Relaxed structures from a DFT study of the reaction Si-H* + Si2Cl6 → Si-Si(SiCl3)Cl2* + HCl (ligand exchange on a hydrogen-ended surface; SiCl3 = trichlorosilyl) on 4H-SiC(0001), with one H on each top Si atom

They can include metastable forms, forms that only their symmetry keeps from distorting, and reference structures, such as a clean host or a free molecule. Many lattices were held, and may come from another functional. Learned potentials proposed many of the starting structures, and made any amorphous part.

A slab (48 C, 6 Cl, 24 H and 50 Si atoms), relaxed in r2SCAN+rVV10 with the first 36 atoms held:
128
Lattice="10.6518 0 0 -5.3259 9.2248 0 0 0 30" pbc="T T F"
H 0 0 6
H 5.326 0 6
H 2.663 1.537 6
H 7.989 1.537 6
H 0 3.075 6
H 5.326 3.075 6
H -2.663 4.612 6
H 2.663 4.612 6
H 0 6.15 6
H 5.326 6.15 6
H -2.663 7.687 6
H 2.663 7.687 6
C 0 0 7.098
C 5.326 0 7.098
C 2.663 1.537 7.098
C 7.989 1.537 7.098
C 0 3.075 7.098
C 5.326 3.075 7.098
C -2.663 4.612 7.098
C 2.663 4.612 7.098
C 0 6.15 7.098
C 5.326 6.15 7.098
C -2.663 7.687 7.098
C 2.663 7.687 7.098
Si 3.551 0 7.729
Si 8.877 0 7.729
Si 0.888 1.537 7.729
Si 6.214 1.537 7.729
Si -1.775 3.075 7.729
Si 3.551 3.075 7.729
Si 0.888 4.612 7.729
Si 6.213 4.612 7.729
Si -1.775 6.15 7.729
Si 3.551 6.15 7.729
Si -4.438 7.687 7.729
Si 0.888 7.687 7.729
C 3.551 0 9.616
C 8.877 0 9.616
C 0.888 1.537 9.617
C 6.214 1.537 9.617
C -1.775 3.075 9.616
C 3.55 3.075 9.616
C 0.887 4.612 9.617
C 6.214 4.612 9.616
C -1.775 6.15 9.616
C 3.551 6.15 9.616
C -4.438 7.687 9.616
C 0.888 7.687 9.617
Si 0 0 10.246
Si 5.326 0 10.247
Si 2.663 1.537 10.247
Si 7.989 1.537 10.247
Si 0 3.075 10.247
Si 5.326 3.075 10.246
Si -2.663 4.612 10.246
Si 2.663 4.612 10.246
Si 0 6.15 10.247
Si 5.326 6.15 10.245
Si -2.663 7.687 10.246
Si 2.663 7.687 10.246
C 0 0 12.13
C 5.326 0 12.131
C 2.663 1.537 12.131
C 7.989 1.537 12.131
C 0 3.075 12.131
C 5.326 3.074 12.13
C -2.663 4.612 12.13
C 2.662 4.612 12.129
C 0 6.149 12.131
C 5.326 6.15 12.129
C -2.663 7.687 12.13
C 2.662 7.687 12.13
Si 1.775 0 12.765
Si 7.101 0 12.766
Si -0.887 1.537 12.766
Si 4.438 1.537 12.766
Si 1.775 3.075 12.766
Si 7.102 3.074 12.765
Si -0.888 4.612 12.766
Si 4.438 4.612 12.762
Si -3.55 6.149 12.765
Si 1.775 6.149 12.765
Si -0.887 7.687 12.766
Si 4.438 7.687 12.764
C 1.774 -0.001 14.657
C 7.101 0 14.658
C -0.887 1.536 14.66
C 4.438 1.537 14.659
C 1.775 3.074 14.658
C 7.102 3.074 14.657
C -0.888 4.612 14.659
C 4.438 4.611 14.652
C -3.551 6.149 14.658
C 1.775 6.149 14.658
C -0.887 7.687 14.658
C 4.438 7.686 14.655
Si 5.326 0 15.277
Si 2.662 1.536 15.274
Si 7.989 1.537 15.274
Si 0 3.074 15.276
Si 5.326 3.076 15.272
Si -2.663 4.611 15.276
Si 2.665 4.612 15.275
Si 0 6.149 15.275
Si 5.324 6.148 15.271
Si -2.662 7.688 15.272
Si 2.663 7.687 15.273
Si 5.326 9.222 15.276
H 5.326 0 16.768
H 2.657 1.532 16.763
H 7.988 1.536 16.764
H -0.001 3.076 16.766
H 5.328 3.084 16.76
H 2.67 4.612 16.765
H 7.988 4.608 16.766
H 0.002 6.149 16.766
H 5.312 6.143 16.759
H -2.658 7.694 16.762
H 2.663 7.688 16.763
H 5.327 9.216 16.767
Cl -3.715 6.494 19.349
Cl 3.704 2.749 19.45
Cl 7.016 2.753 19.503
Cl 3.627 6.492 19.553
Si 5.343 3.454 20.424
Si 5.341 5.809 20.407
Cl 5.31 2.788 22.345
Cl 5.463 6.509 22.311

A slab (48 C, 6 Cl, 24 H and 50 Si atoms), relaxed in r2SCAN+rVV10 with the first 36 atoms held:
128
Lattice="10.6518 0 0 -5.3259 9.2248 0 0 0 30" pbc="T T F"
H 0 0 6
H 5.326 0 6
H 2.663 1.537 6
H 7.989 1.537 6
H 0 3.075 6
H 5.326 3.075 6
H -2.663 4.612 6
H 2.663 4.612 6
H 0 6.15 6
H 5.326 6.15 6
H -2.663 7.687 6
H 2.663 7.687 6
C 0 0 7.098
C 5.326 0 7.098
C 2.663 1.537 7.098
C 7.989 1.537 7.098
C 0 3.075 7.098
C 5.326 3.075 7.098
C -2.663 4.612 7.098
C 2.663 4.612 7.098
C 0 6.15 7.098
C 5.326 6.15 7.098
C -2.663 7.687 7.098
C 2.663 7.687 7.098
Si 3.551 0 7.729
Si 8.877 0 7.729
Si 0.888 1.537 7.729
Si 6.214 1.537 7.729
Si -1.775 3.075 7.729
Si 3.551 3.075 7.729
Si 0.888 4.612 7.729
Si 6.213 4.612 7.729
Si -1.775 6.15 7.729
Si 3.551 6.15 7.729
Si -4.438 7.687 7.729
Si 0.888 7.687 7.729
C 8.876 0 9.615
C 0.885 1.535 9.618
C 6.213 1.54 9.616
C -1.776 3.077 9.617
C 3.55 3.074 9.615
C 0.889 4.611 9.616
C 6.213 4.614 9.619
C -1.776 6.149 9.615
C 3.552 6.149 9.618
C 0.89 7.687 9.616
C 6.212 7.687 9.618
C -1.777 9.223 9.616
Si 5.325 0 10.24
Si 2.662 1.537 10.244
Si 7.989 1.539 10.244
Si 0 3.074 10.247
Si 5.324 3.077 10.247
Si -2.664 4.615 10.25
Si 2.665 4.611 10.246
Si 0 6.148 10.242
Si -2.665 7.684 10.247
Si 2.667 7.687 10.248
Si 5.322 9.222 10.25
Si 5.326 6.151 10.252
C 5.325 0.001 12.118
C 2.66 1.538 12.125
C 7.99 1.54 12.125
C 0 3.074 12.13
C 5.324 3.077 12.133
C -2.666 4.616 12.137
C 2.666 4.611 12.131
C -0.001 6.147 12.122
C 5.327 6.151 12.143
C -2.666 7.684 12.133
C 2.667 7.687 12.135
C 5.319 9.219 12.137
Si 1.772 0.001 12.757
Si 7.099 0.004 12.753
Si -0.888 1.537 12.767
Si 4.435 1.535 12.757
Si 1.775 3.076 12.766
Si 7.102 3.074 12.762
Si -0.888 4.612 12.764
Si 4.439 4.617 12.775
Si 1.772 6.148 12.757
Si 7.097 6.15 12.786
Si -0.885 7.687 12.752
Si 4.439 7.68 12.791
C 1.77 0.004 14.635
C 7.096 0.008 14.633
C 4.432 1.532 14.646
C 1.768 6.147 14.64
C -0.88 7.689 14.634
C -0.887 1.537 14.659
C 1.776 3.077 14.66
C 7.101 3.072 14.65
C -0.887 4.61 14.654
C 4.44 4.615 14.678
C -3.548 6.152 14.702
C 4.435 7.677 14.716
Si 0.009 0.009 15.285
Si 2.658 1.532 15.266
Si 7.988 1.532 15.27
Si 0 3.076 15.281
Si 5.325 3.061 15.254
Si -2.653 4.598 15.281
Si 2.653 4.62 15.272
Si -0.005 6.152 15.268
Si -2.644 7.714 15.261
Si 2.628 7.693 15.265
Si 0.001 9.224 15.263
Si 5.332 6.134 15.357
H 2.648 1.502 16.749
H 5.33 3.047 16.738
H 2.51 7.712 16.735
H -2.589 7.814 16.731
H 0.051 0.033 16.773
H 7.985 1.516 16.757
H -0.001 3.079 16.77
H 8.004 4.548 16.767
H 2.649 4.658 16.762
H -0.006 6.165 16.755
H 0.005 9.221 16.752
Si 5.383 5.97 17.874
Cl -3.462 6.523 18.715
Cl 4.031 7.29 18.741
Cl 3.388 2.987 19.043
Cl 6.704 2.836 19.2
Si 5.088 4.08 19.289
H 1.868 6.117 19.431
Cl 0.696 5.636 19.639
Cl 5.018 4.868 21.167

A slab (48 C, 6 Cl, 24 H and 50 Si atoms), relaxed in r2SCAN+rVV10 with the first 36 atoms held:
128
Lattice="10.6518 0 0 -5.3259 9.2248 0 0 0 30" pbc="T T F"
H 0 0 6
H 5.326 0 6
H 2.663 1.537 6
H 7.989 1.537 6
H 0 3.075 6
H 5.326 3.075 6
H -2.663 4.612 6
H 2.663 4.612 6
H 0 6.15 6
H 5.326 6.15 6
H -2.663 7.687 6
H 2.663 7.687 6
C 0 0 7.098
C 5.326 0 7.098
C 2.663 1.537 7.098
C 7.989 1.537 7.098
C 0 3.075 7.098
C 5.326 3.075 7.098
C -2.663 4.612 7.098
C 2.663 4.612 7.098
C 0 6.15 7.098
C 5.326 6.15 7.098
C -2.663 7.687 7.098
C 2.663 7.687 7.098
Si 3.551 0 7.729
Si 8.877 0 7.729
Si 0.888 1.537 7.729
Si 6.214 1.537 7.729
Si -1.775 3.075 7.729
Si 3.551 3.075 7.729
Si 0.888 4.612 7.729
Si 6.213 4.612 7.729
Si -1.775 6.15 7.729
Si 3.551 6.15 7.729
Si -4.438 7.687 7.729
Si 0.888 7.687 7.729
C 3.551 0.001 9.616
C 8.877 0 9.616
C 0.888 1.538 9.617
C 6.214 1.538 9.616
C -1.775 3.075 9.617
C 3.551 3.075 9.616
C 0.888 4.613 9.617
C 6.214 4.613 9.616
C -1.775 6.15 9.616
C 3.551 6.15 9.617
C -4.438 7.688 9.616
C 0.888 7.687 9.616
Si 0.001 0.001 10.247
Si 5.326 0 10.246
Si 2.663 1.538 10.247
Si 7.989 1.538 10.246
Si 0 3.075 10.247
Si 5.326 3.075 10.246
Si -2.663 4.613 10.246
Si 2.663 4.613 10.246
Si 0 6.15 10.246
Si 5.326 6.15 10.246
Si -2.662 7.688 10.246
Si 2.663 7.688 10.246
C 0.001 0.001 12.13
C 5.326 0.001 12.129
C 2.664 1.538 12.131
C 7.989 1.538 12.13
C 0.001 3.076 12.13
C 5.326 3.075 12.13
C -2.663 4.613 12.13
C 2.664 4.613 12.13
C 0.001 6.15 12.13
C 5.326 6.151 12.13
C -2.662 7.688 12.13
C 2.663 7.687 12.13
Si 1.776 0.001 12.765
Si 7.101 0.001 12.765
Si -0.887 1.538 12.765
Si 4.439 1.538 12.765
Si 1.776 3.076 12.766
Si 7.102 3.076 12.764
Si -0.888 4.613 12.765
Si 4.439 4.613 12.765
Si -3.55 6.151 12.765
Si 1.776 6.15 12.765
Si -0.887 7.688 12.764
Si 4.439 7.689 12.764
C 1.776 0.002 14.658
C 7.102 0.002 14.657
C -0.886 1.539 14.657
C 4.439 1.537 14.658
C 1.777 3.077 14.659
C 7.101 3.076 14.656
C -0.888 4.613 14.658
C 4.439 4.613 14.658
C -3.55 6.152 14.657
C 1.776 6.151 14.658
C -0.886 7.688 14.656
C 4.439 7.689 14.654
Si 0 0.001 15.275
Si 5.328 -0.001 15.276
Si 2.664 1.539 15.276
Si 7.99 1.54 15.273
Si 0.001 3.076 15.275
Si 5.327 3.075 15.273
Si -2.664 4.614 15.275
Si 2.664 4.614 15.276
Si 0 6.15 15.273
Si 5.326 6.152 15.273
Si -2.661 7.689 15.273
Si 2.665 7.689 15.273
H 2.665 1.539 16.767
H 7.987 1.546 16.762
H 0 3.076 16.766
H 5.328 3.071 16.763
H 2.664 4.615 16.767
H 7.985 4.614 16.766
H -0.006 6.15 16.763
H 5.323 6.157 16.761
H -2.655 7.689 16.762
H 2.671 7.688 16.762
H 0.003 9.222 16.767
H 5.324 9.223 16.766
Cl 8.512 0.147 19.446
Cl 4.742 4.624 19.431
Cl -4.233 7.485 19.444
Cl 1.508 6.513 19.461
Si 4.984 6.4 20.391
Si 2.951 7.593 20.403
Cl 5.579 6.045 22.301
Cl 2.374 7.941 22.32

A slab (48 C, 6 Cl, 24 H and 50 Si atoms), relaxed in r2SCAN+rVV10 with the first 36 atoms held:
128
Lattice="10.6518 0 0 -5.3259 9.2248 0 0 0 30" pbc="T T F"
H 0 0 6
H 5.326 0 6
H 2.663 1.537 6
H 7.989 1.537 6
H 0 3.075 6
H 5.326 3.075 6
H -2.663 4.612 6
H 2.663 4.612 6
H 0 6.15 6
H 5.326 6.15 6
H -2.663 7.687 6
H 2.663 7.687 6
C 0 0 7.098
C 5.326 0 7.098
C 2.663 1.537 7.098
C 7.989 1.537 7.098
C 0 3.075 7.098
C 5.326 3.075 7.098
C -2.663 4.612 7.098
C 2.663 4.612 7.098
C 0 6.15 7.098
C 5.326 6.15 7.098
C -2.663 7.687 7.098
C 2.663 7.687 7.098
Si 3.551 0 7.729
Si 8.877 0 7.729
Si 0.888 1.537 7.729
Si 6.214 1.537 7.729
Si -1.775 3.075 7.729
Si 3.551 3.075 7.729
Si 0.888 4.612 7.729
Si 6.213 4.612 7.729
Si -1.775 6.15 7.729
Si 3.551 6.15 7.729
Si -4.438 7.687 7.729
Si 0.888 7.687 7.729
C 3.551 0 9.616
C 8.877 0 9.616
C 0.888 1.538 9.617
C 6.214 1.538 9.616
C -1.775 3.075 9.616
C 3.551 3.075 9.616
C 0.888 4.613 9.617
C 6.214 4.613 9.616
C -1.775 6.15 9.616
C 3.551 6.15 9.617
C -4.438 7.688 9.617
C 0.888 7.687 9.617
Si 0.001 0 10.247
Si 5.326 0 10.246
Si 2.663 1.538 10.246
Si 7.989 1.538 10.246
Si 0 3.075 10.246
Si 5.326 3.075 10.246
Si -2.663 4.613 10.246
Si 2.663 4.613 10.246
Si 0 6.15 10.246
Si 5.326 6.15 10.247
Si -2.662 7.688 10.246
Si 2.663 7.688 10.246
C 0.001 0.001 12.13
C 5.326 0.001 12.13
C 2.664 1.538 12.13
C 7.989 1.538 12.13
C 0.001 3.076 12.13
C 5.327 3.075 12.13
C -2.663 4.613 12.13
C 2.664 4.613 12.13
C 0.001 6.15 12.13
C 5.326 6.151 12.131
C -2.662 7.688 12.13
C 2.663 7.687 12.13
Si 1.776 0.001 12.765
Si 7.101 0.001 12.764
Si -0.887 1.538 12.765
Si 4.439 1.538 12.765
Si 1.776 3.076 12.765
Si 7.102 3.075 12.765
Si -0.887 4.613 12.765
Si 4.439 4.613 12.765
Si -3.55 6.151 12.765
Si 1.776 6.15 12.765
Si -0.887 7.688 12.764
Si 4.439 7.688 12.765
C 1.777 0.002 14.657
C 7.102 0.001 14.657
C -0.886 1.538 14.657
C 4.439 1.537 14.657
C 1.777 3.076 14.657
C 7.102 3.075 14.657
C -0.887 4.613 14.657
C 4.439 4.613 14.658
C -3.55 6.151 14.658
C 1.775 6.151 14.657
C -0.887 7.688 14.657
C 4.439 7.689 14.658
Si 0.002 0.002 15.275
Si 5.327 0 15.274
Si 2.665 1.539 15.275
Si 7.99 1.538 15.274
Si 0.001 3.076 15.274
Si 5.327 3.075 15.274
Si -2.662 4.612 15.274
Si 2.663 4.614 15.275
Si 0 6.15 15.274
Si 5.327 6.151 15.274
Si -2.662 7.689 15.274
Si 2.663 7.688 15.274
H 0.004 0.003 16.764
H 5.327 0 16.765
H 2.666 1.541 16.765
H 7.991 1.537 16.765
H 0.001 3.076 16.765
H 5.329 3.072 16.763
H 2.66 4.614 16.764
H 7.989 4.609 16.763
H -0.001 6.15 16.765
H 5.327 6.151 16.763
H -2.661 7.693 16.763
H 2.66 7.687 16.763
Cl 4.409 4.452 19.466
Cl -3.393 6.169 19.462
Cl 4.348 7.777 19.481
Si 5.341 6.129 20.139
Si 5.354 6.112 22.465
Cl 6.338 4.456 23.112
Cl 3.439 6.079 23.147
Cl -4.356 7.778 23.15

A slab (48 C, 6 Cl, 24 H and 50 Si atoms), relaxed in r2SCAN+rVV10 with the first 36 atoms held:
128
Lattice="10.6518 0 0 -5.3259 9.2248 0 0 0 30" pbc="T T F"
H 0 0 6
H 5.326 0 6
H 2.663 1.537 6
H 7.989 1.537 6
H 0 3.075 6
H 5.326 3.075 6
H -2.663 4.612 6
H 2.663 4.612 6
H 0 6.15 6
H 5.326 6.15 6
H -2.663 7.687 6
H 2.663 7.687 6
C 0 0 7.098
C 5.326 0 7.098
C 2.663 1.537 7.098
C 7.989 1.537 7.098
C 0 3.075 7.098
C 5.326 3.075 7.098
C -2.663 4.612 7.098
C 2.663 4.612 7.098
C 0 6.15 7.098
C 5.326 6.15 7.098
C -2.663 7.687 7.098
C 2.663 7.687 7.098
Si 3.551 0 7.729
Si 8.877 0 7.729
Si 0.888 1.537 7.729
Si 6.214 1.537 7.729
Si -1.775 3.075 7.729
Si 3.551 3.075 7.729
Si 0.888 4.612 7.729
Si 6.213 4.612 7.729
Si -1.775 6.15 7.729
Si 3.551 6.15 7.729
Si -4.438 7.687 7.729
Si 0.888 7.687 7.729
C 3.551 0 9.616
C 8.877 0 9.617
C 0.888 1.538 9.617
C 6.214 1.538 9.616
C -1.775 3.076 9.617
C 3.551 3.075 9.616
C 0.888 4.613 9.616
C 6.214 4.613 9.616
C -1.775 6.15 9.616
C 3.551 6.15 9.617
C -4.438 7.688 9.617
C 0.888 7.688 9.616
Si 0 0 10.247
Si 5.326 0 10.247
Si 2.663 1.538 10.246
Si 7.989 1.538 10.246
Si 0 3.075 10.246
Si 5.326 3.075 10.246
Si -2.663 4.613 10.246
Si 2.663 4.613 10.247
Si 0 6.15 10.246
Si 5.326 6.15 10.246
Si -2.662 7.688 10.246
Si 2.663 7.688 10.246
C 0.001 0.001 12.13
C 5.326 0 12.13
C 2.663 1.538 12.13
C 7.989 1.538 12.13
C 0.001 3.076 12.13
C 5.326 3.075 12.13
C -2.663 4.613 12.13
C 2.663 4.613 12.13
C 0.001 6.15 12.13
C 5.326 6.15 12.13
C -2.662 7.688 12.13
C 2.663 7.688 12.13
Si 1.776 0.001 12.765
Si 7.101 0.001 12.765
Si -0.887 1.538 12.765
Si 4.439 1.538 12.765
Si 1.776 3.076 12.765
Si 7.101 3.076 12.765
Si -0.887 4.613 12.765
Si 4.439 4.613 12.765
Si -3.55 6.15 12.765
Si 1.776 6.15 12.765
Si -0.887 7.688 12.765
Si 4.439 7.688 12.765
C 1.776 0.001 14.658
C 7.102 0.002 14.657
C -0.887 1.539 14.657
C 4.439 1.538 14.658
C 1.776 3.076 14.658
C 7.101 3.076 14.658
C -0.887 4.613 14.657
C 4.439 4.613 14.657
C -3.55 6.151 14.657
C 1.776 6.151 14.658
C -0.887 7.688 14.657
C 4.439 7.689 14.657
Si 0 0.001 15.275
Si 5.327 0.001 15.275
Si 2.664 1.538 15.275
Si 7.989 1.539 15.275
Si 0.001 3.076 15.274
Si 5.326 3.075 15.275
Si -2.662 4.614 15.275
Si 2.664 4.613 15.275
Si 0.001 6.151 15.275
Si 5.326 6.151 15.273
Si -2.662 7.688 15.275
Si 2.664 7.689 15.274
H 5.327 0 16.765
H 10.648 0.003 16.764
H 2.664 1.538 16.766
H 7.989 1.539 16.765
H 0.001 3.076 16.765
H 5.322 3.073 16.764
H -2.66 4.616 16.764
H 2.664 4.61 16.765
H 0.001 6.15 16.765
H 5.326 6.153 16.763
H -2.659 7.686 16.764
H 2.664 7.694 16.764
Cl 6.229 4.546 19.476
Cl 3.379 6.237 19.506
Cl -4.383 7.86 19.496
Si 5.297 6.21 20.181
Si 5.313 6.191 22.535
Cl 6.361 4.58 23.197
Cl 3.408 6.08 23.233
Cl -4.468 7.888 23.235

A slab (48 C, 6 Cl, 24 H and 50 Si atoms), relaxed in r2SCAN+rVV10 with the first 36 atoms held:
128
Lattice="10.6518 0 0 -5.3259 9.2248 0 0 0 30" pbc="T T F"
H 0 0 6
H 5.326 0 6
H 2.663 1.537 6
H 7.989 1.537 6
H 0 3.075 6
H 5.326 3.075 6
H -2.663 4.612 6
H 2.663 4.612 6
H 0 6.15 6
H 5.326 6.15 6
H -2.663 7.687 6
H 2.663 7.687 6
C 0 0 7.098
C 5.326 0 7.098
C 2.663 1.537 7.098
C 7.989 1.537 7.098
C 0 3.075 7.098
C 5.326 3.075 7.098
C -2.663 4.612 7.098
C 2.663 4.612 7.098
C 0 6.15 7.098
C 5.326 6.15 7.098
C -2.663 7.687 7.098
C 2.663 7.687 7.098
Si 3.551 0 7.729
Si 8.876 0 7.729
Si 0.888 1.537 7.729
Si 6.214 1.537 7.729
Si -1.775 3.075 7.729
Si 3.551 3.075 7.729
Si 0.888 4.612 7.729
Si 6.214 4.612 7.729
Si -1.775 6.15 7.729
Si 3.551 6.15 7.729
Si -4.438 7.687 7.729
Si 0.888 7.687 7.729
C 3.551 0 9.616
C 8.877 0 9.616
C 0.888 1.537 9.617
C 6.214 1.537 9.617
C -1.775 3.075 9.617
C 3.551 3.075 9.616
C 0.888 4.612 9.617
C 6.214 4.613 9.617
C -1.775 6.15 9.616
C 3.551 6.15 9.617
C -4.438 7.687 9.617
C 0.888 7.687 9.617
Si 0 0 10.247
Si 5.326 0 10.246
Si 2.663 1.538 10.246
Si 7.989 1.537 10.246
Si 0 3.075 10.246
Si 5.327 3.075 10.246
Si -2.663 4.612 10.246
Si 2.663 4.612 10.246
Si 0 6.15 10.246
Si 5.326 6.15 10.247
Si -2.662 7.687 10.246
Si 2.663 7.687 10.246
C 0 0 12.13
C 5.326 0 12.13
C 2.663 1.537 12.13
C 7.989 1.537 12.13
C 0.001 3.075 12.13
C 5.326 3.075 12.13
C -2.663 4.612 12.13
C 2.664 4.612 12.13
C 0 6.15 12.13
C 5.326 6.15 12.131
C -2.662 7.687 12.13
C 2.663 7.687 12.13
Si 1.776 0 12.765
Si 7.101 0 12.765
Si -0.887 1.537 12.765
Si 4.439 1.537 12.765
Si 1.776 3.075 12.765
Si 7.102 3.075 12.765
Si -0.887 4.612 12.765
Si 4.438 4.612 12.765
Si -3.55 6.15 12.765
Si 1.775 6.15 12.765
Si -0.887 7.687 12.765
Si 4.439 7.688 12.766
C 1.776 0.001 14.657
C 7.101 0 14.657
C -0.887 1.538 14.657
C 4.439 1.537 14.657
C 1.776 3.075 14.657
C 7.101 3.074 14.657
C -0.888 4.612 14.657
C 4.439 4.612 14.658
C -3.55 6.15 14.658
C 1.775 6.15 14.657
C -0.887 7.687 14.657
C 4.439 7.688 14.659
Si 0.001 0.001 15.275
Si 5.327 0 15.275
Si 2.664 1.538 15.274
Si 7.989 1.537 15.274
Si 0 3.075 15.274
Si 5.326 3.074 15.274
Si -2.663 4.611 15.275
Si 2.663 4.613 15.275
Si 0 6.15 15.274
Si 5.327 6.15 15.274
Si -2.663 7.688 15.274
Si 2.662 7.688 15.274
H 0.005 0.004 16.764
H 5.327 0 16.765
H 2.665 1.539 16.765
H 7.99 1.536 16.765
H 0 3.075 16.764
H 5.328 3.072 16.764
H 2.659 4.614 16.764
H 7.99 4.608 16.764
H -0.001 6.15 16.765
H 5.327 6.148 16.764
H -2.663 7.692 16.764
H 2.658 7.687 16.763
Cl 4.381 7.807 19.426
Cl 4.339 4.483 19.483
Cl -3.411 6.107 19.475
Si 5.316 6.144 20.13
Si 5.298 6.194 22.454
Cl 3.373 6.219 23.106
Cl -4.39 7.865 23.093
Cl 6.242 4.543 23.171

A slab (48 C, 6 Cl, 24 H and 50 Si atoms), relaxed in r2SCAN+rVV10 with the first 36 atoms held:
128
Lattice="10.6518 0 0 -5.3259 9.2248 0 0 0 30" pbc="T T F"
H 0 0 6
H 5.326 0 6
H 2.663 1.537 6
H 7.989 1.537 6
H 0 3.075 6
H 5.326 3.075 6
H -2.663 4.612 6
H 2.663 4.612 6
H 0 6.15 6
H 5.326 6.15 6
H -2.663 7.687 6
H 2.663 7.687 6
C 0 0 7.098
C 5.326 0 7.098
C 2.663 1.537 7.098
C 7.989 1.537 7.098
C 0 3.075 7.098
C 5.326 3.075 7.098
C -2.663 4.612 7.098
C 2.663 4.612 7.098
C 0 6.15 7.098
C 5.326 6.15 7.098
C -2.663 7.687 7.098
C 2.663 7.687 7.098
Si 3.551 0 7.729
Si 8.877 0 7.729
Si 0.888 1.537 7.729
Si 6.214 1.537 7.729
Si -1.775 3.075 7.729
Si 3.551 3.075 7.729
Si 0.888 4.612 7.729
Si 6.213 4.612 7.729
Si -1.775 6.15 7.729
Si 3.551 6.15 7.729
Si -4.438 7.687 7.729
Si 0.888 7.687 7.729
C 3.551 0 9.616
C 8.877 0 9.616
C 0.887 1.538 9.616
C 6.214 1.538 9.616
C -1.775 3.075 9.616
C 3.551 3.075 9.616
C 0.888 4.613 9.616
C 6.214 4.613 9.616
C -1.775 6.15 9.616
C 3.551 6.15 9.616
C -4.438 7.687 9.616
C 0.888 7.688 9.616
Si 0 0 10.246
Si 5.326 0 10.246
Si 2.663 1.538 10.246
Si 7.989 1.538 10.246
Si 0 3.075 10.246
Si 5.326 3.075 10.246
Si -2.663 4.613 10.246
Si 2.663 4.613 10.246
Si 0 6.15 10.246
Si 5.326 6.15 10.246
Si -2.663 7.687 10.246
Si 2.663 7.687 10.246
C 0 0 12.13
C 5.326 0 12.129
C 2.663 1.538 12.129
C 7.989 1.538 12.129
C 0 3.075 12.129
C 5.326 3.075 12.129
C -2.663 4.613 12.129
C 2.664 4.613 12.129
C 0 6.15 12.13
C 5.326 6.15 12.13
C -2.663 7.687 12.129
C 2.663 7.687 12.13
Si 1.775 0 12.764
Si 7.101 0 12.764
Si -0.887 1.538 12.764
Si 4.438 1.538 12.764
Si 1.776 3.076 12.763
Si 7.101 3.076 12.764
Si -0.888 4.613 12.764
Si 4.438 4.613 12.765
Si -3.551 6.15 12.765
Si 1.776 6.15 12.765
Si -0.887 7.688 12.764
Si 4.438 7.688 12.765
C 1.775 0 14.657
C 7.1 0 14.656
C -0.888 1.538 14.656
C 4.438 1.538 14.656
C 1.776 3.076 14.654
C 7.101 3.076 14.656
C -0.888 4.613 14.657
C 4.438 4.613 14.658
C -3.551 6.15 14.657
C 1.776 6.15 14.658
C -0.888 7.688 14.656
C 4.438 7.688 14.658
Si 0 0.001 15.275
Si 5.325 0.001 15.275
Si 2.662 1.539 15.271
Si 7.988 1.538 15.271
Si 0.001 3.075 15.271
Si 5.326 3.075 15.273
Si -2.663 4.612 15.275
Si 2.663 4.612 15.275
Si 0 6.151 15.272
Si 5.326 6.151 15.275
Si -2.663 7.687 15.272
Si 2.663 7.689 15.274
H -0.002 0.003 16.765
H 5.324 0.001 16.766
H 2.659 1.542 16.76
H 7.983 1.537 16.761
H 0.006 3.071 16.76
H 5.329 3.075 16.763
H -2.661 4.611 16.766
H 2.661 4.608 16.765
H -0.003 6.157 16.762
H 5.327 6.151 16.766
H -2.66 7.683 16.761
H 2.663 7.69 16.765
Cl 9.449 1.851 19.444
Cl 0.545 4.668 19.435
Cl -3.337 9.123 19.42
Cl 3.74 2.712 19.493
Si 2.261 1.656 20.405
Si 0.258 2.899 20.395
Cl 2.811 1.263 22.321
Cl -0.328 3.268 22.305
